Relaxed point defects in Hf9B12Al8 (P-3m1)

Each is one defect in a periodic cell, named by the atoms that it adds and removes. Nearby atoms may have rearranged, and its site needn't be the most stable one. Unless it was free, the lattice is the bulk crystal's, which may come from another functional.

One Al vacancy (Al23B36Hf27), relaxed in r2SCAN:
86
Lattice="-8.1958 -4.7318 0 8.1958 -4.7318 0 0 0 14.4751" pbc="T T T"
Hf 0 -9.462 0.002
Hf -2.731 -4.733 0.002
Hf 2.731 -4.733 0.002
Hf -5.464 -3.155 0.014
Hf 0 -3.154 0.014
Hf 5.464 -3.155 0.014
B -0.905 -7.88 1.748
B 0.905 -7.88 1.748
B -1.813 -6.307 1.748
B 1.813 -6.307 1.748
B -0.908 -4.74 1.748
B 0.908 -4.74 1.748
B -3.657 -6.307 1.761
B 3.657 -6.307 1.761
B -6.369 -4.746 1.761
B -4.558 -4.743 1.76
B 4.558 -4.743 1.76
B 6.369 -4.746 1.761
B -3.636 -3.145 1.76
B -1.83 -3.143 1.761
B 1.83 -3.143 1.761
B 3.636 -3.145 1.76
B -0.922 -1.576 1.76
B 0.922 -1.576 1.76
Hf 0 -9.455 3.423
Hf -2.72 -7.88 3.395
Hf 2.72 -7.88 3.395
Hf -2.724 -4.736 3.423
Hf 2.724 -4.736 3.423
Hf 0 -3.168 3.395
Hf 0 -6.309 3.538
Hf -2.732 -1.577 3.644
Hf 2.732 -1.577 3.644
Al -1.34 -8.682 5.804
Al 1.34 -8.682 5.804
Al -2.725 -6.283 5.804
Al 2.725 -6.283 5.804
Al -1.385 -3.962 5.804
Al 1.385 -3.962 5.804
Al -4.093 -3.946 5.75
Al 4.093 -3.946 5.75
Al 0 -1.572 5.75
Al -2.732 -1.577 6.573
Al 2.732 -1.577 6.573
Al -5.442 -3.167 7.934
Al 5.442 -3.167 7.934
Al 0 -3.129 7.934
Al 0 -7.893 8.558
Al -1.372 -5.517 8.558
Al 1.372 -5.517 8.558
Al -6.844 -5.502 8.734
Al -4.075 -5.518 8.734
Al 4.075 -5.518 8.734
Al 6.844 -5.502 8.734
Al -2.723 -3.176 8.734
Al 2.723 -3.176 8.734
Hf -5.453 -3.161 10.85
Hf 5.453 -3.161 10.85
Hf 0 -3.142 10.85
Hf 0 -6.309 11.012
Hf 0 -9.447 11.062
Hf -2.717 -4.74 11.062
Hf 2.717 -4.74 11.062
Hf -2.732 -1.577 11.107
Hf 2.732 -1.577 11.107
B -0.92 -7.882 12.713
B 0.92 -7.882 12.713
B -3.631 -6.321 12.726
B -1.822 -6.319 12.713
B 1.822 -6.319 12.713
B 3.631 -6.321 12.726
B -6.37 -4.716 12.726
B -4.554 -4.721 12.726
B -0.902 -4.726 12.713
B 0.902 -4.726 12.713
B 4.554 -4.721 12.726
B 6.37 -4.716 12.726
B -3.653 -3.159 12.726
B -1.806 -3.159 12.726
B 1.806 -3.159 12.726
B 3.653 -3.159 12.726
B -0.902 -1.584 12.726
B 0.902 -1.584 12.726
Hf 0 -6.309 14.469
Hf -2.732 -1.577 14.47
Hf 2.732 -1.577 14.47
